Relaxed crystal structures

LuMn6Ge6 (P6/mmm), relaxed in PBE:
{"group": "P6/mmm", "cell": {"a": 5.164, "c": 8.098}, "sites": [["Lu", "1a", 0, 0, 0], ["Mn", "6i", 0.5, 0, 0.25], ["Ge", "2c", "1/3", "2/3", 0], ["Ge", "2d", "1/3", "2/3", 0.5], ["Ge", "2e", 0, 0, 0.3427]]}

LuFe6Ge6 (P6/mmm), relaxed in PBE:
{"group": "P6/mmm", "cell": {"a": 5.074, "c": 8.119}, "sites": [["Lu", "1a", 0, 0, 0], ["Fe", "6i", 0.5, 0, 0.25], ["Ge", "2c", "1/3", "2/3", 0], ["Ge", "2d", "1/3", "2/3", 0.5], ["Ge", "2e", 0, 0, 0.3445]]}

HfFe6Ge6 (P6/mmm), relaxed in PBE:
{"group": "P6/mmm", "cell": {"a": 5.057, "c": 8.081}, "sites": [["Hf", "1a", 0, 0, 0], ["Fe", "6i", 0.5, 0, 0.2494], ["Ge", "2c", "1/3", "2/3", 0], ["Ge", "2d", "1/3", "2/3", 0.5], ["Ge", "2e", 0, 0, 0.3402]]}

NbFe6Ge6 (P6/mmm), relaxed in PBE:
{"group": "P6/mmm", "cell": {"a": 5.033, "c": 8.071}, "sites": [["Nb", "1a", 0, 0, 0], ["Fe", "6i", 0.5, 0, 0.2495], ["Ge", "2c", "1/3", "2/3", 0], ["Ge", "2d", "1/3", "2/3", 0.5], ["Ge", "2e", 0, 0, 0.3351]]}

ZrFe6Sn6 (P6/mmm), relaxed in PBE:
{"group": "P6/mmm", "cell": {"a": 5.373, "c": 8.902}, "sites": [["Zr", "1a", 0, 0, 0], ["Fe", "6i", 0.5, 0, 0.2472], ["Sn", "2c", "1/3", "2/3", 0], ["Sn", "2d", "1/3", "2/3", 0.5], ["Sn", "2e", 0, 0, 0.33]]}

ScFe6Ge4As2 (P6/mmm), relaxed in PBE:
{"group": "P6/mmm", "cell": {"a": 5.089, "c": 8.141}, "sites": [["Sc", "1a", 0, 0, 0], ["Fe", "6i", 0.5, 0, 0.2507], ["Ge", "2c", "1/3", "2/3", 0], ["Ge", "2d", "1/3", "2/3", 0.5], ["As", "2e", 0, 0, 0.3251]]}

TaFe6Ge6 (P6/mmm), relaxed in PBE:
{"group": "P6/mmm", "cell": {"a": 5.03, "c": 8.064}, "sites": [["Ta", "1a", 0, 0, 0], ["Fe", "6i", 0.5, 0, 0.2492], ["Ge", "2c", "1/3", "2/3", 0], ["Ge", "2d", "1/3", "2/3", 0.5], ["Ge", "2e", 0, 0, 0.3348]]}

MnFe6Ge6 (P6/mmm), relaxed in PBE:
{"group": "P6/mmm", "cell": {"a": 5.006, "c": 8.022}, "sites": [["Mn", "1a", 0, 0, 0], ["Fe", "6i", 0.5, 0, 0.2497], ["Ge", "2c", "1/3", "2/3", 0], ["Ge", "2d", "1/3", "2/3", 0.5], ["Ge", "2e", 0, 0, 0.333]]}

ZrMn6Sn6 (P6/mmm), relaxed in PBE:
{"group": "P6/mmm", "cell": {"a": 5.402, "c": 8.957}, "sites": [["Zr", "1a", 0, 0, 0], ["Mn", "6i", 0.5, 0, 0.2472], ["Sn", "2c", "1/3", "2/3", 0], ["Sn", "2d", "1/3", "2/3", 0.5], ["Sn", "2e", 0, 0, 0.3286]]}

VFe6Ge6 (P6/mmm), relaxed in PBE:
{"group": "P6/mmm", "cell": {"a": 5.01, "c": 8.021}, "sites": [["V", "1a", 0, 0, 0], ["Fe", "6i", 0.5, 0, 0.2492], ["Ge", "2c", "1/3", "2/3", 0], ["Ge", "2d", "1/3", "2/3", 0.5], ["Ge", "2e", 0, 0, 0.3327]]}

NbFe6Ge4Si2 (P6/mmm), relaxed in PBE:
{"group": "P6/mmm", "cell": {"a": 4.946, "c": 7.928}, "sites": [["Nb", "1a", 0, 0, 0], ["Fe", "6i", 0.5, 0, 0.2422], ["Si", "2c", "1/3", "2/3", 0], ["Ge", "2d", "1/3", "2/3", 0.5], ["Ge", "2e", 0, 0, 0.3354]]}
